Relaxed structures from a DFT study of Cr on Hf's site in free-standing monolayer 1T-HfSe2

They can include metastable forms and reference structures, such as a clean host or a free molecule. Learned potentials proposed many of the starting structures, and made any amorphous part.

A slab (CrHf35Se72, charge +2, net moment 2 μB), relaxed in r2SCAN+rVV10:
108
Lattice="22.5286 0 0 -11.2643 19.5103 0 0 0 19" pbc="T T F"
Se 13.136 1.086 7.936
Se 16.911 1.086 7.929
Se -0.002 4.339 7.944
Se 7.495 4.338 7.944
Se 11.254 4.339 7.934
Se 15.017 4.342 7.926
Se 18.789 4.335 7.937
Se 5.615 7.589 7.944
Se 9.375 7.593 7.93
Se 13.138 7.596 7.926
Se 16.902 7.596 7.937
Se 3.742 10.846 7.941
Se -3.755 10.853 7.949
Se 7.498 10.852 7.928
Se 11.26 10.854 7.921
Se 15.02 10.858 7.936
Se 1.868 14.099 7.943
Se 5.625 14.107 7.931
Se 9.385 14.122 7.924
Se 13.139 14.124 7.935
Se -0.012 17.349 7.947
Se 3.753 17.349 7.934
Se -7.516 17.359 7.947
Se 7.51 17.358 7.923
Se 1.805 1.054 7.973
Se 5.608 1.084 7.956
Se 9.371 1.086 7.95
Se 20.721 1.055 7.96
Se 3.733 4.331 7.953
Se -1.873 7.592 7.951
Se 1.866 7.588 7.954
Se -0.007 10.845 7.952
Se -5.636 14.112 7.952
Se -1.887 14.103 7.955
Se -3.769 17.352 7.959
Se 11.264 17.44 7.96
Cr -0.008 0.013 9.501
Hf 3.671 0.009 9.517
Hf 7.475 0.009 9.517
Hf 11.259 0.009 9.503
Hf 15.042 0.01 9.488
Hf 18.846 0.009 9.492
Hf -1.845 3.194 9.501
Hf 1.833 3.193 9.511
Hf 5.603 3.248 9.502
Hf 16.914 3.248 9.477
Hf 9.374 3.256 9.499
Hf 13.143 3.256 9.486
Hf -3.746 6.488 9.499
Hf -0.006 6.486 9.524
Hf 3.734 6.487 9.512
Hf 7.496 6.509 9.496
Hf 11.259 6.513 9.485
Hf 15.021 6.509 9.483
Hf -5.638 9.764 9.498
Hf -1.884 9.756 9.513
Hf 1.872 9.755 9.512
Hf 5.626 9.764 9.494
Hf 9.381 9.774 9.478
Hf 13.136 9.773 9.48
Hf -7.529 13.039 9.499
Hf -3.769 13.02 9.515
Hf -0.006 13.016 9.51
Hf 3.757 13.02 9.498
Hf 7.518 13.041 9.481
Hf 11.259 13.044 9.472
Hf -9.431 16.334 9.501
Hf -5.662 16.281 9.527
Hf -1.891 16.273 9.518
Hf 1.878 16.273 9.501
Hf 5.649 16.281 9.498
Hf 9.42 16.335 9.486
Se -0.011 2.092 11.043
Se 15.022 2.178 11.045
Se 13.138 5.429 11.044
Se 16.889 5.419 11.048
Se 7.51 8.684 11.049
Se 11.258 8.684 11.041
Se 15.006 8.678 11.047
Se 5.637 11.937 11.047
Se 9.385 11.938 11.039
Se 13.125 11.935 11.045
Se 7.52 15.194 11.044
Se 5.645 18.442 11.048
Se -9.472 18.474 11.043
Se 9.448 18.473 11.03
Se 3.741 2.175 11.079
Se 7.499 2.182 11.068
Se 11.264 2.181 11.056
Se 18.77 2.171 11.058
Se -1.886 5.407 11.064
Se 1.868 5.409 11.072
Se 5.628 5.425 11.065
Se 9.384 5.432 11.053
Se -3.766 8.672 11.06
Se -0.005 8.677 11.072
Se 3.755 8.678 11.062
Se -5.649 11.931 11.061
Se -1.884 11.931 11.07
Se 1.878 11.934 11.063
Se -7.537 15.192 11.065
Se -3.765 15.185 11.076
Se 0 15.186 11.066
Se 3.758 15.187 11.054
Se 11.252 15.187 11.055
Se -5.657 18.443 11.076
Se -1.883 18.441 11.069
Se 1.883 18.44 11.054

A slab (CrHf35Se72, charge +2, net moment 2 μB), relaxed in r2SCAN+rVV10:
108
Lattice="22.5286 0 0 -11.2643 19.5103 0 0 0 19" pbc="T T F"
Se 5.61 1.074 7.938
Se 9.378 1.076 7.943
Se 13.141 1.075 7.943
Se 16.909 1.072 7.936
Se -0.004 4.328 7.939
Se 3.733 4.323 7.942
Se 7.5 4.33 7.937
Se 11.259 4.33 7.937
Se 15.018 4.329 7.933
Se 18.787 4.322 7.939
Se 5.618 7.582 7.946
Se 9.378 7.584 7.936
Se 13.138 7.584 7.932
Se 16.901 7.582 7.94
Se -3.755 10.837 7.946
Se 7.499 10.842 7.941
Se 11.258 10.839 7.928
Se 15.018 10.842 7.935
Se -5.636 14.096 7.943
Se 5.626 14.095 7.947
Se 9.38 14.106 7.932
Se 13.136 14.108 7.93
Se -7.518 17.344 7.931
Se -3.765 17.337 7.946
Se -0.004 17.336 7.949
Se 3.756 17.336 7.948
Se 7.508 17.342 7.931
Se 1.801 1.042 7.959
Se 20.719 1.041 7.958
Se -1.874 7.579 7.95
Se 1.866 7.579 7.953
Se -0.004 10.834 7.954
Se 3.746 10.837 7.951
Se -1.882 14.089 7.951
Se 1.874 14.088 7.953
Se 11.259 17.423 7.954
Hf 1.834 3.182 9.5
Hf 5.605 3.236 9.487
Hf 9.375 3.244 9.495
Hf 13.144 3.244 9.493
Hf 16.915 3.235 9.482
Hf 20.686 3.182 9.501
Hf -0.005 6.475 9.522
Hf 3.736 6.476 9.506
Hf 7.497 6.497 9.495
Hf 11.259 6.501 9.492
Hf 15.022 6.497 9.49
Hf 18.783 6.476 9.502
Hf -1.883 9.743 9.513
Hf 1.873 9.744 9.516
Hf 5.627 9.752 9.505
Hf 9.381 9.761 9.49
Hf 13.137 9.761 9.486
Hf 16.891 9.752 9.498
Hf -3.768 13.007 9.508
Hf -0.005 13.004 9.513
Hf 3.758 13.008 9.513
Hf 7.519 13.028 9.498
Hf 11.259 13.03 9.475
Hf 14.999 13.028 9.492
Hf -5.659 16.268 9.512
Hf -1.889 16.261 9.511
Hf 1.88 16.261 9.512
Hf 5.65 16.268 9.515
Hf 9.42 16.322 9.491
Hf 13.098 16.323 9.49
Hf -7.591 19.507 9.496
Hf -3.787 19.507 9.5
Hf -0.004 19.508 9.503
Hf 3.779 19.507 9.5
Hf 7.583 19.507 9.494
Cr 11.259 19.507 9.493
Se -0.005 2.078 11.034
Se 11.261 8.672 11.049
Se 9.391 11.927 11.05
Se 13.129 11.927 11.046
Se -9.464 18.463 11.03
Se 9.455 18.463 11.03
Se 3.744 2.159 11.063
Se 7.496 2.167 11.056
Se 11.26 2.169 11.057
Se 15.023 2.168 11.054
Se 18.775 2.159 11.06
Se -1.882 5.394 11.064
Se 1.871 5.393 11.066
Se 5.627 5.407 11.058
Se 9.382 5.417 11.054
Se 13.139 5.417 11.051
Se 16.892 5.407 11.053
Se -3.765 8.661 11.06
Se -0.006 8.663 11.072
Se 3.753 8.661 11.065
Se 7.51 8.668 11.057
Se 15.009 8.668 11.051
Se -5.647 11.922 11.055
Se -1.886 11.92 11.067
Se 1.875 11.92 11.07
Se 5.637 11.923 11.062
Se -7.534 15.183 11.054
Se -3.766 15.175 11.066
Se -0.005 15.175 11.069
Se 3.756 15.176 11.069
Se 7.525 15.184 11.058
Se 11.26 15.178 11.053
Se -5.657 18.432 11.059
Se -1.888 18.43 11.061
Se 1.879 18.43 11.062
Se 5.649 18.433 11.059

A slab (CrHf35Se72, charge +2, net moment 2 μB), relaxed in r2SCAN+rVV10:
108
Lattice="22.5286 0 0 -11.2643 19.5103 0 0 0 19" pbc="T T F"
Se 9.336 1.073 7.838
Se 13.152 1.089 7.811
Se 16.974 1.071 7.835
Se 11.254 4.345 7.845
Se 15.037 4.347 7.839
Se -0.004 10.825 7.831
Se 3.773 10.829 7.84
Se -1.91 14.086 7.831
Se 1.891 14.096 7.79
Se 5.684 14.09 7.848
Se -0.009 17.361 7.777
Se 3.794 17.359 7.783
Se -8.26 17.516 7.844
Se 5.517 1.041 7.925
Se 20.809 1.047 7.939
Se 7.483 4.338 7.859
Se 18.82 4.336 7.866
Se 0.021 4.362 7.922
Se 3.715 4.356 7.919
Se -1.871 7.587 7.874
Se 1.874 7.586 7.885
Se 5.632 7.596 7.879
Se 9.392 7.606 7.893
Se 13.144 7.62 7.903
Se 16.9 7.606 7.888
Se -3.784 10.833 7.87
Se 7.546 10.842 7.89
Se -3.885 17.294 7.917
Se 7.658 17.294 7.915
Se 1.816 1.217 7.99
Se 11.281 10.879 7.975
Se 15.001 10.886 7.969
Se -5.693 14.167 8.007
Se 9.452 14.166 8.02
Se 11.778 17.59 7.96
Se 13.131 14.18 8.149
Hf 0.014 13.007 9.341
Hf -1.814 16.285 9.338
Hf 1.894 16.28 9.332
Hf 7.463 0.015 9.424
Hf 11.267 0.031 9.37
Hf 15.063 0.034 9.367
Hf 18.893 0.008 9.429
Hf 9.375 3.248 9.394
Hf 16.936 3.241 9.377
Hf 5.609 3.281 9.417
Hf 13.155 3.254 9.373
Hf 7.512 6.506 9.432
Hf 11.268 6.488 9.431
Hf 15.03 6.487 9.425
Hf 18.782 6.483 9.437
Hf -1.867 9.735 9.418
Hf 5.627 9.74 9.432
Hf 1.883 9.768 9.404
Hf -3.733 12.935 9.412
Hf 3.764 13.012 9.356
Hf 7.503 12.951 9.433
Hf 5.607 16.296 9.358
Cr 0.097 0.12 9.509
Hf -1.833 3.222 9.457
Hf -0.007 6.518 9.47
Hf 3.748 6.512 9.452
Hf 9.399 9.74 9.492
Hf 13.143 9.735 9.517
Hf 16.89 9.732 9.484
Hf 3.605 0.119 9.579
Hf 1.829 3.298 9.58
Hf 11.267 12.983 9.588
Hf 15.006 12.983 9.579
Hf -5.443 16.15 9.699
Hf 9.248 16.192 9.704
Hf 13.109 16.258 9.925
Se 11.268 2.161 10.936
Se 15.032 2.162 10.933
Se 1.88 11.966 10.931
Se 0.021 15.196 10.903
Se 3.752 15.2 10.913
Se -1.87 18.422 10.923
Se 1.889 18.428 10.894
Se 5.65 18.432 10.929
Se 9.538 18.481 10.937
Se 7.499 2.165 10.968
Se 18.776 2.162 10.981
Se -1.882 5.432 11.011
Se 5.637 5.426 10.999
Se 9.385 5.398 10.976
Se 13.149 5.39 10.97
Se 16.903 5.395 10.973
Se 11.258 8.636 11.039
Se 15.035 8.637 11.033
Se -3.73 8.671 10.997
Se 0.005 8.727 10.994
Se 3.752 8.718 10.994
Se 7.491 8.661 11.008
Se -1.842 11.947 10.957
Se 5.608 11.95 10.975
Se -5.705 18.429 10.972
Se -0.018 2.171 11.06
Se 3.758 2.251 11.085
Se 1.877 5.522 11.063
Se -5.576 11.909 11.05
Se 9.335 11.898 11.07
Se 13.147 11.886 11.133
Se -3.612 15.134 11.071
Se 7.405 15.16 11.078
Se -7.426 15.192 11.186
Se 11.169 15.152 11.223
Se -9.463 18.571 11.178

A slab (CrHf35Se72, charge +1, net moment 1 μB), relaxed in r2SCAN+rVV10:
108
Lattice="22.5286 0 0 -11.2643 19.5103 0 0 0 19" pbc="T T F"
Se 5.614 1.073 7.938
Se 9.382 1.076 7.941
Se 13.147 1.076 7.941
Se 16.915 1.073 7.939
Se 0 4.331 7.939
Se 3.736 4.325 7.938
Se 7.505 4.333 7.93
Se 11.264 4.332 7.931
Se 15.024 4.332 7.93
Se 18.792 4.325 7.938
Se 5.623 7.587 7.941
Se 9.384 7.589 7.931
Se 13.144 7.589 7.931
Se 16.906 7.587 7.94
Se 7.505 10.847 7.941
Se 11.264 10.845 7.931
Se 15.023 10.848 7.941
Se 9.387 14.112 7.939
Se 13.141 14.112 7.939
Se -7.514 17.344 7.94
Se 7.513 17.345 7.94
Se 1.806 1.042 7.963
Se 20.722 1.042 7.964
Se -1.87 7.583 7.951
Se 1.869 7.583 7.951
Se -3.75 10.842 7.95
Se 0 10.838 7.956
Se 3.75 10.842 7.951
Se -5.632 14.099 7.951
Se -1.878 14.091 7.957
Se 1.878 14.091 7.957
Se 5.632 14.1 7.952
Se -3.762 17.338 7.951
Se 0 17.337 7.951
Se 3.762 17.338 7.952
Se 11.264 17.425 7.964
Cr 0 0 9.499
Hf 3.675 0 9.499
Hf 7.48 0.001 9.5
Hf 11.264 0 9.5
Hf 15.048 0 9.501
Hf 18.852 0.001 9.5
Hf -1.838 3.183 9.5
Hf 1.836 3.183 9.498
Hf 5.607 3.238 9.478
Hf 9.378 3.247 9.486
Hf 13.148 3.246 9.486
Hf 16.919 3.239 9.479
Hf -3.74 6.478 9.499
Hf 0 6.476 9.52
Hf 3.741 6.478 9.499
Hf 7.501 6.499 9.486
Hf 11.264 6.503 9.484
Hf 15.027 6.5 9.486
Hf -1.878 9.746 9.513
Hf 1.878 9.746 9.513
Hf -5.632 9.755 9.499
Hf 5.632 9.755 9.501
Hf 9.386 9.764 9.487
Hf 13.142 9.765 9.486
Hf -7.524 13.032 9.5
Hf -3.763 13.011 9.514
Hf 0 13.007 9.516
Hf 3.763 13.011 9.514
Hf 7.525 13.032 9.5
Hf 11.264 13.035 9.48
Hf -9.427 16.327 9.5
Hf -5.656 16.273 9.52
Hf -1.885 16.264 9.514
Hf 1.885 16.264 9.514
Hf 5.655 16.272 9.52
Hf 9.425 16.328 9.501
Se 0 2.086 11.035
Se 7.502 2.173 11.048
Se 11.264 2.174 11.049
Se 15.027 2.173 11.049
Se 5.632 5.41 11.048
Se 9.386 5.419 11.044
Se 13.142 5.419 11.044
Se 16.896 5.411 11.048
Se 7.514 8.668 11.05
Se 11.264 8.672 11.044
Se 15.014 8.668 11.049
Se 9.395 11.927 11.049
Se 13.134 11.927 11.049
Se -9.458 18.468 11.035
Se 9.458 18.468 11.035
Se 3.75 2.166 11.059
Se 18.778 2.166 11.059
Se -1.878 5.398 11.06
Se 1.877 5.398 11.06
Se -3.759 8.663 11.059
Se 0 8.665 11.069
Se 3.759 8.662 11.059
Se -5.642 11.923 11.059
Se -1.88 11.921 11.069
Se 1.88 11.921 11.069
Se 5.642 11.923 11.06
Se -7.528 15.185 11.061
Se -3.76 15.178 11.07
Se 0 15.178 11.07
Se 3.76 15.178 11.07
Se 7.528 15.185 11.061
Se 11.264 15.179 11.06
Se -5.651 18.437 11.061
Se -1.883 18.435 11.059
Se 1.882 18.435 11.06
Se 5.651 18.437 11.061

A slab (CrHf35Se72, net moment 2 μB), relaxed in r2SCAN+rVV10:
108
Lattice="22.5286 0 0 -11.2643 19.5103 0 0 0 19" pbc="T T F"
Se 5.614 1.073 7.939
Se 9.382 1.075 7.942
Se 13.147 1.075 7.942
Se 16.914 1.072 7.94
Se 0 4.332 7.942
Se 3.736 4.326 7.94
Se 7.505 4.333 7.93
Se 11.264 4.332 7.931
Se 15.024 4.332 7.93
Se 18.793 4.325 7.94
Se 5.622 7.588 7.942
Se 9.384 7.589 7.931
Se 13.145 7.589 7.93
Se 16.907 7.588 7.941
Se 7.504 10.848 7.942
Se 11.264 10.845 7.93
Se 15.024 10.848 7.941
Se 9.386 14.112 7.94
Se 13.142 14.112 7.94
Se -7.512 17.344 7.942
Se 7.512 17.344 7.943
Se 1.806 1.042 7.965
Se 20.721 1.043 7.965
Se -1.869 7.584 7.953
Se 1.869 7.584 7.953
Se -3.749 10.842 7.953
Se 0 10.838 7.959
Se 3.75 10.842 7.953
Se -5.631 14.099 7.953
Se -1.878 14.091 7.959
Se 1.878 14.091 7.96
Se 5.631 14.1 7.954
Se -3.762 17.337 7.953
Se 0 17.336 7.953
Se 3.762 17.337 7.954
Se 11.264 17.424 7.966
Cr 0 0 9.5
Hf 3.675 0 9.5
Hf 7.48 0 9.5
Hf 11.264 0 9.5
Hf 15.048 0.001 9.501
Hf 18.852 0 9.501
Hf -1.836 3.179 9.5
Hf 1.837 3.182 9.499
Hf 5.608 3.238 9.477
Hf 9.379 3.247 9.485
Hf 13.149 3.247 9.485
Hf 16.92 3.239 9.477
Hf -3.739 6.476 9.499
Hf 0 6.474 9.522
Hf 3.74 6.478 9.5
Hf 7.501 6.499 9.485
Hf 11.265 6.504 9.482
Hf 15.028 6.5 9.484
Hf -1.879 9.745 9.515
Hf 1.877 9.745 9.515
Hf -5.632 9.755 9.499
Hf 5.632 9.755 9.5
Hf 9.387 9.765 9.485
Hf 13.143 9.766 9.484
Hf -7.524 13.034 9.5
Hf -3.764 13.011 9.515
Hf 0 13.006 9.518
Hf 3.763 13.01 9.515
Hf 7.525 13.032 9.5
Hf 11.264 13.036 9.477
Hf -9.429 16.329 9.5
Hf -5.658 16.273 9.522
Hf -1.886 16.263 9.515
Hf 1.884 16.264 9.515
Hf 5.654 16.271 9.523
Hf 9.424 16.329 9.502
Se 0 2.086 11.034
Se 7.502 2.173 11.046
Se 11.264 2.174 11.047
Se 15.026 2.174 11.047
Se 5.633 5.41 11.046
Se 9.387 5.419 11.04
Se 13.142 5.42 11.04
Se 16.895 5.411 11.046
Se 7.515 8.668 11.047
Se 11.265 8.672 11.04
Se 15.014 8.668 11.046
Se 9.395 11.926 11.047
Se 13.134 11.926 11.046
Se -9.457 18.467 11.035
Se 9.458 18.468 11.034
Se 3.752 2.166 11.057
Se 18.777 2.167 11.058
Se -1.878 5.398 11.06
Se 1.878 5.398 11.06
Se -3.76 8.662 11.058
Se 0 8.665 11.07
Se 3.76 8.662 11.058
Se -5.642 11.923 11.058
Se -1.88 11.921 11.069
Se 1.88 11.921 11.069
Se 5.642 11.923 11.059
Se -7.528 15.185 11.06
Se -3.759 15.177 11.07
Se 0 15.178 11.069
Se 3.76 15.177 11.07
Se 7.528 15.185 11.061
Se 11.265 15.177 11.058
Se -5.65 18.438 11.06
Se -1.883 18.435 11.058
Se 1.882 18.435 11.059
Se 5.65 18.438 11.061

A slab (CrHf35Se72, net moment 4 μB), relaxed in r2SCAN+rVV10:
108
Lattice="22.5286 0 0 -11.2643 19.5103 0 0 0 19" pbc="T T F"
Se 5.614 1.072 7.94
Se 9.382 1.075 7.942
Se 13.147 1.075 7.942
Se 16.914 1.072 7.94
Se 0.001 4.332 7.942
Se 3.736 4.325 7.94
Se 7.505 4.333 7.93
Se 11.264 4.332 7.93
Se 15.024 4.332 7.929
Se 18.793 4.326 7.94
Se 5.622 7.588 7.942
Se 9.384 7.589 7.93
Se 13.145 7.589 7.93
Se 16.907 7.588 7.941
Se 7.504 10.848 7.942
Se 11.264 10.845 7.93
Se 15.025 10.848 7.941
Se 9.386 14.112 7.94
Se 13.142 14.112 7.94
Se -7.512 17.344 7.943
Se 7.512 17.344 7.943
Se 1.806 1.042 7.966
Se 20.722 1.043 7.966
Se -1.869 7.584 7.954
Se 1.869 7.584 7.954
Se -3.748 10.842 7.953
Se 0 10.838 7.96
Se 3.749 10.842 7.954
Se -5.63 14.099 7.954
Se -1.878 14.091 7.96
Se 1.878 14.091 7.96
Se 5.631 14.1 7.955
Se -3.761 17.336 7.954
Se 0 17.336 7.953
Se 3.762 17.337 7.955
Se 11.264 17.425 7.966
Cr 0 0 9.5
Hf 3.674 0 9.501
Hf 7.48 0 9.5
Hf 11.264 0 9.5
Hf 15.048 0 9.501
Hf 18.852 0.001 9.501
Hf -1.836 3.179 9.5
Hf 1.837 3.182 9.5
Hf 5.608 3.237 9.477
Hf 9.379 3.247 9.484
Hf 13.149 3.246 9.485
Hf 16.92 3.239 9.477
Hf -3.739 6.476 9.5
Hf 0 6.474 9.523
Hf 3.74 6.478 9.5
Hf 7.501 6.499 9.485
Hf 11.265 6.504 9.481
Hf 15.028 6.501 9.484
Hf -1.879 9.745 9.516
Hf 1.878 9.745 9.515
Hf -5.632 9.755 9.499
Hf 5.632 9.755 9.501
Hf 9.387 9.765 9.485
Hf 13.143 9.766 9.484
Hf -7.524 13.034 9.501
Hf -3.764 13.011 9.516
Hf 0 13.006 9.519
Hf 3.763 13.01 9.516
Hf 7.526 13.032 9.5
Hf 11.264 13.037 9.477
Hf -5.658 16.273 9.523
Hf -1.887 16.263 9.516
Hf 1.884 16.263 9.516
Hf 5.654 16.272 9.523
Hf 9.423 16.33 9.502
Hf 13.099 16.329 9.5
Se 0 2.086 11.034
Se 7.503 2.173 11.046
Se 11.264 2.174 11.047
Se 15.026 2.174 11.046
Se 5.634 5.411 11.046
Se 9.387 5.419 11.04
Se 13.142 5.42 11.04
Se 16.895 5.411 11.046
Se 7.516 8.668 11.047
Se 11.265 8.672 11.04
Se 15.014 8.668 11.046
Se 9.396 11.926 11.046
Se 13.134 11.925 11.046
Se -9.458 18.467 11.035
Se 9.458 18.468 11.034
Se 3.752 2.166 11.058
Se 18.777 2.166 11.057
Se -1.878 5.398 11.06
Se 1.879 5.398 11.06
Se -3.76 8.662 11.058
Se 0 8.665 11.07
Se 3.76 8.662 11.059
Se -5.642 11.922 11.059
Se -1.88 11.921 11.07
Se 1.881 11.921 11.07
Se 5.643 11.922 11.059
Se -7.528 15.185 11.06
Se -3.759 15.177 11.07
Se 0 15.178 11.07
Se 3.76 15.177 11.071
Se 7.529 15.185 11.061
Se 11.265 15.177 11.058
Se -5.65 18.438 11.06
Se -1.882 18.435 11.058
Se 1.882 18.435 11.059
Se 5.65 18.438 11.061

A slab (CrHf35Se72, net moment 4 μB), relaxed in HSE06:
108
Lattice="22.623 0 0 -11.3115 19.5921 0 0 0 19" pbc="T T F"
Se 5.639 1.08 7.94
Se 9.422 1.082 7.943
Se 13.2 1.082 7.943
Se 16.983 1.08 7.94
Se 3.752 4.346 7.94
Se 18.869 4.347 7.94
Se -0.001 4.353 7.942
Se 7.537 4.353 7.932
Se 11.311 4.352 7.934
Se 15.085 4.353 7.932
Se 5.646 7.62 7.942
Se 9.423 7.622 7.932
Se 13.199 7.622 7.932
Se 16.976 7.62 7.942
Se 7.535 10.893 7.94
Se 11.311 10.89 7.929
Se 15.087 10.894 7.94
Se 9.424 14.172 7.936
Se 13.197 14.172 7.937
Se -7.542 17.418 7.941
Se 7.541 17.418 7.94
Se 1.815 1.05 7.968
Se 20.807 1.051 7.968
Se -1.877 7.617 7.954
Se 1.876 7.617 7.953
Se -3.765 10.888 7.952
Se -0.001 10.885 7.958
Se 3.765 10.888 7.951
Se -5.654 14.16 7.952
Se -1.886 14.152 7.957
Se 1.885 14.152 7.957
Se 5.653 14.16 7.951
Se -3.777 17.412 7.953
Se 0 17.411 7.953
Se 3.776 17.412 7.953
Se 11.311 17.499 7.969
Cr 0.001 0 9.498
Hf 3.69 -0.001 9.5
Hf 7.511 0 9.501
Hf 11.312 0 9.503
Hf 15.112 0.001 9.502
Hf 18.932 0.001 9.501
Hf -1.844 3.195 9.502
Hf 1.845 3.197 9.501
Hf 5.631 3.251 9.479
Hf 9.418 3.26 9.489
Hf 13.204 3.26 9.489
Hf 16.991 3.253 9.479
Hf -3.755 6.504 9.502
Hf 0 6.503 9.524
Hf 3.756 6.505 9.501
Hf 7.532 6.527 9.487
Hf 11.312 6.531 9.486
Hf 15.091 6.528 9.488
Hf -5.655 9.796 9.5
Hf -1.886 9.786 9.516
Hf 1.886 9.786 9.515
Hf 5.656 9.796 9.5
Hf 9.426 9.805 9.485
Hf 13.198 9.807 9.485
Hf -7.555 13.088 9.498
Hf -3.779 13.065 9.514
Hf 0 13.061 9.516
Hf 3.779 13.065 9.513
Hf 7.557 13.087 9.497
Hf 11.311 13.09 9.475
Hf -5.68 16.341 9.522
Hf -1.893 16.332 9.515
Hf 1.892 16.332 9.515
Hf 5.678 16.341 9.521
Hf -9.467 16.396 9.498
Hf 9.463 16.397 9.5
Se 0.001 2.094 11.032
Se 7.535 2.181 11.05
Se 5.658 5.433 11.049
Se 9.426 5.441 11.045
Se 13.198 5.442 11.045
Se 7.547 8.705 11.049
Se 11.312 8.708 11.043
Se 15.077 8.705 11.05
Se 9.435 11.976 11.046
Se 13.189 11.976 11.046
Se -9.496 18.542 11.032
Se 9.497 18.542 11.032
Se 3.77 2.174 11.06
Se 11.312 2.181 11.052
Se 15.09 2.181 11.05
Se 18.855 2.174 11.06
Se -1.885 5.422 11.063
Se 1.888 5.421 11.063
Se 16.966 5.433 11.05
Se -3.775 8.699 11.06
Se 0.001 8.702 11.071
Se 3.777 8.699 11.059
Se -5.665 11.972 11.059
Se -1.887 11.97 11.07
Se 1.889 11.97 11.069
Se 5.667 11.972 11.058
Se -7.558 15.246 11.061
Se -3.774 15.239 11.071
Se 0.001 15.24 11.07
Se 3.776 15.239 11.07
Se 7.559 15.245 11.06
Se 11.312 15.239 11.057
Se -5.672 18.513 11.062
Se -1.889 18.51 11.061
Se 1.891 18.51 11.061
Se 5.673 18.512 11.062

A slab (CrHf35Se72, net moment 2 μB), relaxed in HSE06:
108
Lattice="22.623 0 0 -11.3115 19.5921 0 0 0 19" pbc="T T F"
Se 1.815 1.049 7.945
Se 20.805 1.048 7.95
Se 5.643 1.078 7.921
Se 9.425 1.078 7.934
Se 13.201 1.078 7.938
Se 16.979 1.077 7.929
Se 3.753 4.35 7.923
Se 18.868 4.348 7.928
Se -0.001 4.357 7.927
Se 7.539 4.354 7.917
Se 11.313 4.351 7.923
Se 15.085 4.352 7.922
Se 5.645 7.624 7.936
Se 9.423 7.621 7.923
Se 13.2 7.62 7.923
Se 16.978 7.621 7.937
Se 7.533 10.893 7.938
Se 11.311 10.887 7.919
Se 15.089 10.891 7.934
Se -5.649 14.156 7.948
Se 9.421 14.167 7.926
Se 13.199 14.167 7.922
Se -7.538 17.414 7.922
Se -3.772 17.407 7.947
Se 7.537 17.414 7.93
Se 11.31 17.494 7.945
Se -1.877 7.622 7.952
Se 1.876 7.623 7.951
Se -3.762 10.888 7.956
Se 0 10.887 7.969
Se 3.763 10.89 7.96
Se -1.882 14.148 7.967
Se 1.884 14.149 7.971
Se 5.649 14.157 7.956
Se 0.002 17.406 7.957
Se 3.773 17.407 7.956
Cr 0 0.002 9.478
Hf 3.691 0.001 9.476
Hf 7.511 0.001 9.489
Hf 11.312 0.002 9.5
Hf 15.112 0.001 9.498
Hf 18.931 0.002 9.485
Hf -1.846 3.198 9.483
Hf 1.845 3.198 9.478
Hf 5.632 3.252 9.46
Hf 9.418 3.262 9.476
Hf 13.204 3.262 9.479
Hf 16.99 3.253 9.468
Hf -3.755 6.506 9.495
Hf 0 6.506 9.515
Hf 3.755 6.506 9.493
Hf 7.532 6.528 9.477
Hf 11.312 6.532 9.476
Hf 15.091 6.528 9.479
Hf -5.656 9.797 9.498
Hf -1.886 9.79 9.523
Hf 1.886 9.789 9.524
Hf 5.656 9.797 9.502
Hf 9.426 9.806 9.479
Hf 13.197 9.807 9.477
Hf -7.556 13.089 9.49
Hf -3.78 13.067 9.52
Hf 0 13.064 9.532
Hf 3.78 13.067 9.527
Hf 7.557 13.089 9.496
Hf 11.311 13.091 9.462
Hf -5.68 16.343 9.512
Hf -1.893 16.334 9.52
Hf 1.892 16.334 9.525
Hf 5.679 16.343 9.522
Hf -9.466 16.398 9.478
Hf 9.465 16.399 9.484
Se 0.001 2.098 11.012
Se 3.768 2.178 11.038
Se 7.531 2.187 11.034
Se 11.31 2.189 11.043
Se 15.091 2.188 11.041
Se 18.857 2.179 11.044
Se 5.657 5.433 11.035
Se 9.425 5.445 11.034
Se 13.197 5.446 11.036
Se 16.966 5.435 11.04
Se 7.549 8.705 11.044
Se 11.312 8.711 11.035
Se 15.074 8.707 11.043
Se 9.438 11.98 11.039
Se 13.187 11.981 11.036
Se 11.313 15.245 11.04
Se -7.563 15.254 11.047
Se -9.496 18.549 11.008
Se -5.676 18.52 11.047
Se 9.499 18.549 11.012
Se -1.885 5.421 11.052
Se 1.886 5.42 11.05
Se -3.778 8.699 11.06
Se 0 8.7 11.075
Se 3.778 8.697 11.06
Se -5.671 11.976 11.057
Se -1.892 11.973 11.08
Se 1.889 11.972 11.083
Se 5.671 11.975 11.063
Se -3.78 15.247 11.071
Se -0.002 15.247 11.081
Se 3.779 15.246 11.078
Se 7.565 15.253 11.054
Se -1.893 18.52 11.057
Se 1.89 18.52 11.062
Se 5.676 18.521 11.056
